Relaxed point defects in Sr11Sb4Te5 (Cc)

Each is one defect in a periodic cell, named by the atoms that it adds and removes. Nearby atoms may have rearranged, and its site needn't be the most stable one. Unless it was free, the lattice is the bulk crystal's, which may come from another functional.

One Te vacancy (Sb16Sr44Te19), relaxed in r2SCAN+rVV10:
79
Lattice="0 -13.9429 0 -12.2 6.9714 -0.0155 -0.2307 13.9429 -17.1011" pbc="T T T"
Sb -8.869 11.335 -16.549
Sb -10.486 15.688 -16.475
Te -5.903 14.669 -16.443
Sr -7.89 8.036 -16.228
Sr -1.737 9.439 -16.192
Sr -0.215 0.031 -15.895
Sb -4.879 9.529 -15.258
Te -6.452 5.329 -15.086
Te -1.8 6.137 -14.957
Sr -9.818 4.5 -14.774
Sr -11.487 10.484 -14.745
Sr -3.721 12.626 -14.525
Sr -8.469 13.956 -14.534
Sr -5.608 2.601 -13.551
Sb -9.932 7.858 -13.625
Te -0.749 11.299 -13.586
Te -2.269 1.638 -13.55
Sr -7.488 10.455 -13.403
Sr -11.792 14.99 -13.312
Sr -4.269 7.341 -12.948
Sb -8.787 2.633 -12.263
Te -5.839 -0.728 -12.175
Sb -10.442 12.23 -12.207
Sr -1.688 4.527 -11.927
Sr -7.788 6.026 -11.931
Sr -0.17 -0.02 -11.623
Sb -4.83 4.478 -11.005
Te -1.739 7.845 -10.679
Sr -11.406 3.485 -10.471
Sr -9.815 9.473 -10.53
Sr -8.384 -0.017 -10.254
Sr -3.682 1.327 -10.244
Sr -5.554 -2.814 -9.457
Sb -9.869 6.129 -9.371
Te -2.216 -1.635 -9.297
Te -0.721 2.664 -9.307
Sr -7.416 3.499 -9.153
Sr -11.72 12.916 -9.047
Sr -4.119 6.56 -8.644
Sb -8.721 11.305 -8.021
Te -5.801 0.718 -7.907
Sb -10.37 1.734 -7.933
Sr -1.609 -4.513 -7.651
Sr -7.765 8.001 -7.696
Sr -0.117 0.023 -7.349
Sb -4.772 -4.487 -6.785
Te -6.344 5.288 -6.528
Te -1.636 6.1 -6.399
Sr -9.728 4.483 -6.244
Sr -11.347 10.464 -6.203
Sr -3.652 -1.339 -6.048
Sr -8.35 -0.004 -5.996
Sb -9.813 7.828 -5.093
Te -0.661 -2.652 -5.047
Te -2.155 1.615 -5.007
Sr -5.494 2.56 -4.992
Sr -7.347 -3.505 -4.89
Sr -11.665 1.035 -4.756
Sr -4.134 -6.671 -4.443
Sb -10.31 -1.737 -3.662
Sb -8.695 2.612 -3.72
Te -5.724 -0.737 -3.632
Sr -1.555 -9.444 -3.368
Sr -7.715 5.918 -3.405
Sr -0.049 -0.028 -3.079
Sb -4.7 4.432 -2.443
Te -6.272 -5.305 -2.272
Te -1.611 -6.105 -2.143
Sr -9.66 -4.482 -1.975
Sr -11.303 3.48 -1.912
Sr -8.29 -0.009 -1.716
Sr -3.548 1.33 -1.691
Te -0.578 -11.286 -0.759
Sb -9.755 6.113 -0.806
Sr -5.433 -2.573 -0.722
Te -2.087 -1.62 -0.723
Sr -7.296 3.495 -0.585
Sr -11.62 -1.017 -0.486
Sr -4.083 -7.27 -0.167
